Relaxed point defects in Sc3SeS2 (Immm)

Each is one defect in a periodic cell, named by the atoms that it adds and removes. Nearby atoms may have rearranged, and its site needn't be the most stable one. Unless it was free, the lattice is the bulk crystal's, which may come from another functional.

One interstitial He atom (HeS16Sc24Se8), relaxed in r2SCAN with the lattice free:
49
Lattice="7.5027 5.3333 0.0124 7.5027 -5.3333 -0.0124 0 5.307 -11.2448" pbc="T T T"
Se 7.504 2.609 -11.217
Sc 3.751 5.272 -11.182
Sc 7.509 5.272 -11.182
Se 11.258 7.943 -11.204
S 13.133 5.174 -9.455
S 1.87 5.315 -9.399
S 5.63 5.333 -9.375
S 9.39 5.315 -9.399
Sc 5.63 2.843 -9.254
Sc 9.422 2.662 -9.221
Sc 5.63 7.869 -9.205
Sc 9.341 7.995 -9.209
Sc 7.563 -0.178 -7.653
He 5.63 1.356 -7.648
Sc 11.2 5.155 -7.641
Sc 3.742 5.382 -7.646
Sc 7.518 5.382 -7.646
S 11.261 2.623 -7.441
S 3.693 2.719 -7.425
S 7.567 2.719 -7.425
S 7.502 7.957 -7.428
Se 5.63 -0.022 -5.58
Se 9.374 0.005 -5.611
Sc 13.133 2.65 -5.604
Se 5.63 5.319 -5.604
Se 9.389 5.339 -5.598
Sc 1.846 2.675 -5.548
Sc 9.414 2.675 -5.548
Sc 5.63 2.682 -5.426
S 7.487 -2.683 -3.76
S 3.723 2.651 -3.741
S 7.537 2.651 -3.741
S 11.276 2.65 -3.748
Sc 11.257 -0.05 -3.588
Sc 3.75 0.016 -3.578
Sc 7.511 0.016 -3.578
Sc 7.506 5.283 -3.575
Sc 5.63 -2.71 -2.003
Sc 9.375 -2.688 -2.017
Sc 9.387 2.645 -2.004
Sc 5.63 2.683 -2.034
S 1.89 -0.02 -1.821
S 5.63 -0.018 -1.808
S 9.37 -0.02 -1.821
S 13.133 -0.015 -1.831
Sc 11.237 -0.028 -0.016
Se 3.758 2.638 0.003
Se 7.502 2.638 0.003
Sc 7.526 5.306 -0.003

One interstitial O atom (OS24Sc36Se12), relaxed in r2SCAN with the lattice free:
73
Lattice="0 -10.6469 -0.0044 -11.2442 5.3235 0.0022 0 5.3188 -11.3183" pbc="T T T"
Sc -3.755 0.012 -11.268
Se -11.233 2.552 -11.288
Se -3.676 2.691 -11.285
Sc -7.467 5.335 -11.266
Se -7.546 8.014 -11.283
Sc -11.233 5.237 -11.189
Sc -11.233 10.439 -11.091
S -2.065 -5.095 -9.473
S -5.582 0.033 -9.466
S -1.871 0.072 -9.468
S -9.157 0.228 -9.471
S -9.351 5.395 -9.466
S -5.64 5.357 -9.464
O -11.233 9.221 -9.421
Sc -5.6 -2.628 -9.301
Sc -1.89 -2.495 -9.293
Sc -5.622 2.696 -9.299
Sc -1.635 2.687 -9.326
Sc -9.333 2.828 -9.29
Sc -9.587 8.011 -9.324
Sc -11.233 -0.145 -7.831
Sc -3.725 -0.021 -7.726
Sc -7.394 0.072 -7.682
Sc -11.233 5.245 -7.739
Sc -7.498 5.303 -7.723
Sc -3.828 5.395 -7.68
S -7.551 -2.632 -7.536
S -3.766 -2.634 -7.52
S -11.233 2.599 -7.511
S -7.456 2.69 -7.518
S -3.672 2.691 -7.533
S -11.233 7.788 -7.232
Se -1.85 -5.354 -5.722
Se -5.646 -5.311 -5.665
Se -9.372 -0.03 -5.72
Se -5.576 0.012 -5.663
Se -1.867 -0.022 -5.65
Sc -1.958 -2.683 -5.642
Sc -5.562 -2.649 -5.608
Sc -9.264 2.641 -5.64
Sc -5.66 2.674 -5.605
Se -9.355 5.301 -5.648
Sc -9.409 -2.688 -5.457
Sc -1.813 2.636 -5.455
S -3.76 -2.677 -3.854
S -11.233 2.639 -3.866
S -7.462 2.647 -3.852
S -7.459 -2.673 -3.762
S -3.763 2.65 -3.76
Sc -3.747 -5.211 -3.681
S -11.233 -2.687 -3.736
Sc -11.233 -0.165 -3.676
Sc -7.475 0.113 -3.679
Sc -3.748 -0.15 -3.63
Sc -7.475 5.174 -3.628
Sc -11.233 5.442 -3.639
Sc -1.962 -2.688 -2.16
Sc -9.26 2.636 -2.158
Sc -5.516 -2.646 -2.064
Sc -5.706 2.678 -2.062
Sc -1.801 -8.008 -2.044
Sc -9.421 -2.685 -2.042
S -1.868 -5.356 -1.877
S -5.577 -5.306 -1.878
S -9.355 -0.033 -1.875
S -5.645 0.017 -1.875
S -9.367 -5.354 -1.82
S -1.855 -0.03 -1.818
Se -11.233 2.486 -0.367
Se -3.764 -7.956 -0.045
Sc -7.375 -5.287 -0.014
Se -7.458 -2.633 -0.043
Sc -3.848 0.036 -0.011

One interstitial N atom (NS24Sc36Se12), relaxed in r2SCAN with the lattice free:
73
Lattice="0 -10.6563 -0.0015 -11.2518 5.3282 0.0008 0 5.3266 -11.3259" pbc="T T T"
Sc -3.772 0.005 -11.29
Se -11.248 2.541 -11.31
Se -3.687 2.691 -11.308
Sc -7.473 5.334 -11.289
Se -7.558 8.019 -11.307
Sc -11.248 5.228 -11.206
Sc -11.248 10.411 -11.086
S -2.104 -5.085 -9.485
S -5.585 0.031 -9.483
S -1.88 0.067 -9.482
S -9.141 0.243 -9.484
S -9.365 5.395 -9.481
S -5.66 5.36 -9.482
Sc -1.627 2.71 -9.352
Sc -9.618 8.039 -9.351
N -11.248 9.229 -9.429
Sc -5.618 -2.631 -9.319
Sc -1.883 -2.502 -9.31
Sc -5.627 2.697 -9.318
Sc -9.362 2.826 -9.309
Sc -11.248 -0.174 -7.852
Sc -3.738 -0.012 -7.738
Sc -7.39 0.053 -7.698
Sc -11.248 5.224 -7.746
Sc -7.507 5.316 -7.737
Sc -3.855 5.381 -7.697
S -7.558 -2.638 -7.543
S -3.777 -2.64 -7.537
S -11.248 2.591 -7.52
S -7.467 2.688 -7.536
S -3.687 2.69 -7.543
S -11.248 7.758 -7.234
Se -1.865 -5.368 -5.734
Sc -1.969 -2.694 -5.656
Se -9.38 -0.039 -5.734
Se -5.584 0.007 -5.675
Se -1.88 -0.033 -5.66
Sc -9.276 2.634 -5.655
Se -9.364 5.295 -5.659
Se -5.66 5.335 -5.674
Sc -5.575 -2.657 -5.616
Sc -5.67 2.671 -5.615
Sc -9.425 -2.7 -5.473
Sc -1.82 2.628 -5.473
S -3.77 -2.689 -3.865
S -11.248 2.632 -3.884
S -7.475 2.639 -3.864
S -7.474 -2.686 -3.773
S -3.771 2.642 -3.773
Sc -3.759 -5.223 -3.695
S -11.248 -2.7 -3.746
Sc -11.248 -0.179 -3.695
Sc -7.486 0.106 -3.694
Sc -11.248 5.438 -3.655
Sc -3.761 -0.163 -3.643
Sc -7.484 5.165 -3.642
Sc -1.969 -2.699 -2.172
Sc -9.276 2.629 -2.171
Sc -1.811 -8.024 -2.051
Sc -9.434 -2.696 -2.05
Sc -5.528 -2.657 -2.076
Sc -5.717 2.671 -2.075
S -1.878 -5.373 -1.89
S -5.586 -5.319 -1.891
S -9.367 -0.044 -1.889
S -5.658 0.009 -1.89
S -1.869 -0.038 -1.832
S -9.376 5.29 -1.831
Se -11.248 2.461 -0.394
Se -3.775 -7.968 -0.054
Se -7.47 -2.64 -0.053
Sc -7.369 -5.293 -0.02
Sc -3.876 0.035 -0.019

One interstitial F atom (FS24Sc36Se12), relaxed in r2SCAN with the lattice free:
73
Lattice="-0.0065 -10.691 -0.0172 -11.2474 5.3386 0.0092 0.0038 5.3272 -11.2771" pbc="T T T"
Se -7.545 2.623 -11.274
Se -3.752 2.663 -11.276
Sc -7.404 -0.042 -11.246
Sc -3.881 -0.022 -11.188
Se -11.23 2.617 -11.223
Sc -11.192 5.302 -11.162
Sc -7.583 5.287 -11.16
Sc -0.135 5.283 -11.244
Sc -3.653 5.351 -11.179
S -9.403 -0.355 -9.667
S -1.856 -5.355 -9.419
S -5.685 -0.01 -9.41
S -1.914 0.008 -9.425
S -9.389 5.317 -9.411
S -5.614 5.361 -9.416
Sc -1.929 -2.848 -9.317
Sc -5.653 -2.527 -9.309
Sc -5.612 2.5 -9.313
Sc -1.867 2.826 -9.295
Sc -9.4 7.783 -9.319
Sc -9.372 2.869 -9.192
Sc -7.572 -0.025 -7.749
Sc -3.855 0.022 -7.711
Sc -11.215 0.058 -7.749
F -9.341 1.317 -7.708
Sc -3.678 5.324 -7.7
Sc -11.202 5.39 -7.696
Sc -7.576 5.461 -7.696
S -3.801 -2.669 -7.506
S -7.532 -2.631 -7.476
S -0.223 -2.519 -7.45
S -3.734 2.676 -7.475
S -0.007 2.714 -7.493
S -7.3 2.894 -7.467
Se -5.618 -5.321 -5.675
Se -1.85 -5.324 -5.66
Se -5.69 0.013 -5.666
Se -1.925 0.027 -5.672
Sc -9.276 2.586 -5.666
Se -9.393 5.281 -5.624
Sc -9.491 -2.742 -5.547
Sc -5.572 -2.665 -5.537
Sc -2.04 -2.635 -5.533
Se -9.398 -0.119 -5.467
Sc -5.651 2.695 -5.495
Sc -1.802 2.679 -5.538
S -0.029 -8.053 -3.779
S -7.526 -2.708 -3.764
S -3.799 -2.666 -3.772
S -0.012 -2.689 -3.822
S -7.526 2.652 -3.819
S -3.734 2.681 -3.752
Sc -3.762 -5.17 -3.656
Sc -3.793 -0.16 -3.655
Sc -0.038 0.138 -3.658
Sc -7.496 5.165 -3.651
Sc -0.048 -5.553 -3.594
Sc -7.486 0.149 -3.602
Sc -9.475 -2.734 -2.05
Sc -1.974 -2.706 -2.089
Sc -5.716 2.641 -2.08
Sc -9.314 2.668 -2.073
Sc -1.813 -8.013 -2.042
Sc -5.58 -2.667 -2.047
S -5.635 -5.36 -1.882
S -1.914 -0.015 -1.88
S -9.391 5.307 -1.861
S -1.915 -5.356 -1.81
S -9.388 -0.034 -1.828
S -5.631 -0.014 -1.803
Se -3.785 -8.01 -0.052
Se -0.043 -2.717 -0.085
Se -7.499 2.628 -0.023

One interstitial B atom (BS24Sc36Se12), relaxed in r2SCAN with the lattice free:
73
Lattice="-0.0004 10.603 -0.0011 11.3324 5.3011 -0.121 0.1225 -5.3003 -11.3779" pbc="T T T"
Se 3.915 2.642 -11.399
Sc 4.008 5.31 -11.354
Se 7.685 7.967 -11.418
Sc 0.245 0.012 -11.303
Sc 3.742 -0.01 -11.263
Sc 7.574 5.285 -11.282
Sc 7.649 0.002 -10.992
S 10.041 -0.012 -10.355
S 9.524 5.303 -9.574
S 1.958 0 -9.503
S 5.644 0 -9.454
S 2.045 5.3 -9.524
S 5.759 5.303 -9.548
Sc 1.998 -2.496 -9.391
Sc 9.424 2.314 -9.37
Sc 1.977 2.496 -9.393
Sc 5.762 2.806 -9.39
Sc 5.744 7.799 -9.382
Sc 9.42 8.285 -9.356
B 9.043 10.607 -8.916
Sc 11.186 10.608 -7.955
Sc 0.147 -0.015 -7.796
Sc 3.716 0.014 -7.77
Sc 3.965 5.295 -7.812
Sc 7.529 5.312 -7.806
S 11.391 2.631 -7.674
S 11.388 7.963 -7.689
Sc 7.471 -0.021 -7.578
S 3.843 2.661 -7.553
S 7.574 2.687 -7.551
S 3.841 7.946 -7.573
S 7.577 7.915 -7.514
Se 1.919 5.298 -5.77
Se 9.519 5.293 -5.827
Se 1.944 -0.003 -5.723
Se 5.642 0.007 -5.678
Se 5.708 5.302 -5.706
Sc 9.573 7.941 -5.657
Se 9.501 10.603 -5.686
Sc 1.842 2.67 -5.58
Sc 5.805 2.662 -5.579
Sc 9.36 2.655 -5.624
Sc 2.038 7.925 -5.599
Sc 5.611 7.945 -5.61
S 7.604 7.948 -3.856
S 0.063 2.657 -3.825
S 3.828 2.668 -3.835
S 7.598 2.66 -3.845
Sc 7.622 5.154 -3.768
S 0.053 7.95 -3.819
S 3.827 7.926 -3.843
Sc 0.115 0.156 -3.725
Sc 0.069 5.154 -3.654
Sc 3.807 5.426 -3.691
Sc 3.86 10.437 -3.729
Sc 7.602 10.771 -3.722
Sc 9.621 7.936 -2.208
Sc 9.432 13.252 -2.179
Sc 1.855 2.643 -2.112
Sc 5.796 2.682 -2.133
S 9.568 5.294 -2.078
Sc 5.634 7.91 -2.131
Sc 2.019 7.969 -2.119
S 2.12 10.607 -2.028
S 1.93 5.305 -1.879
S 5.726 5.296 -1.863
S 5.736 10.599 -1.906
S 9.481 10.592 -1.921
Sc 0.455 10.599 -0.305
Se 3.796 2.659 -0.066
Se 0.051 7.948 -0.072
Se 7.566 7.922 -0.082
Se 0.03 2.659 -0.002

One interstitial C atom (CS24Sc36Se12), relaxed in r2SCAN with the lattice free:
73
Lattice="-0.0372 10.6726 -0.0296 11.2465 5.2969 0.0348 -0.0313 -5.3047 -11.2756" pbc="T T T"
Se -0.03 -2.58 -11.275
Se 3.722 -2.602 -11.254
Se 3.647 2.737 -11.207
S 9.282 0.121 -9.478
S 1.819 5.425 -9.482
S 1.847 0.059 -9.435
S 5.582 0.066 -9.448
S 5.579 5.392 -9.428
S 9.353 5.422 -9.441
Sc 9.29 8.159 -9.335
Sc 1.884 -2.611 -9.202
Sc 5.636 2.748 -9.226
Sc 9.29 2.743 -9.208
Sc 5.52 8.048 -9.239
Sc 1.524 2.854 -9.121
C 10.819 8.594 -7.898
Sc 7.469 5.298 -7.654
Sc 3.723 5.49 -7.653
Sc 11.09 10.739 -7.715
Sc 3.717 -0.097 -7.635
Sc 7.478 0.141 -7.639
Sc 11.197 5.033 -7.647
S -0.022 -2.713 -7.503
S 3.726 2.717 -7.496
S 7.446 2.723 -7.48
S 3.705 8.035 -7.519
S 7.436 8.064 -7.527
S 0.44 2.066 -7.054
Sc 9.53 8.127 -6.035
Sc 5.652 2.718 -5.652
Sc 9.309 2.717 -5.744
Se 1.801 5.31 -5.714
Sc 1.908 7.997 -5.746
Sc 5.519 8.044 -5.722
Se 1.913 -0.016 -5.556
Se 5.619 0.041 -5.636
Se 5.602 5.383 -5.609
Se 9.343 5.402 -5.622
Se 9.315 10.719 -5.584
Sc 2.122 2.691 -5.365
S -0.007 2.715 -3.779
S 7.523 2.696 -3.777
S -0.03 8.045 -3.839
S 3.726 8.022 -3.807
S 7.492 8.036 -3.822
S 3.884 2.693 -3.673
Sc 3.642 5.341 -3.605
Sc 0.07 5.364 -3.597
Sc 7.548 5.37 -3.575
Sc 11.189 5.354 -3.554
Sc 3.798 10.709 -3.584
Sc 7.393 10.684 -3.578
Sc 5.661 2.556 -1.963
Sc 1.907 2.859 -2
Sc 1.874 7.918 -2.026
Sc 9.357 7.89 -1.986
Sc 5.579 8.161 -2.002
Sc 9.331 13.512 -2.006
S 1.859 5.389 -1.853
S 5.601 5.387 -1.869
S 9.361 5.365 -1.854
S 9.354 10.694 -1.856
S 1.885 0.046 -1.847
S 5.614 10.689 -1.838
Sc 0.057 5.389 -0.081
Sc 3.666 5.375 -0.088
Sc 7.552 5.379 -0.095
Sc 11.152 5.356 -0.069
Se -0.023 8.061 -0.067
Sc 3.812 10.699 -0.086
Se 7.473 8.037 -0.01
Sc 7.421 10.694 -0.035
Se 7.438 13.376 -0.016
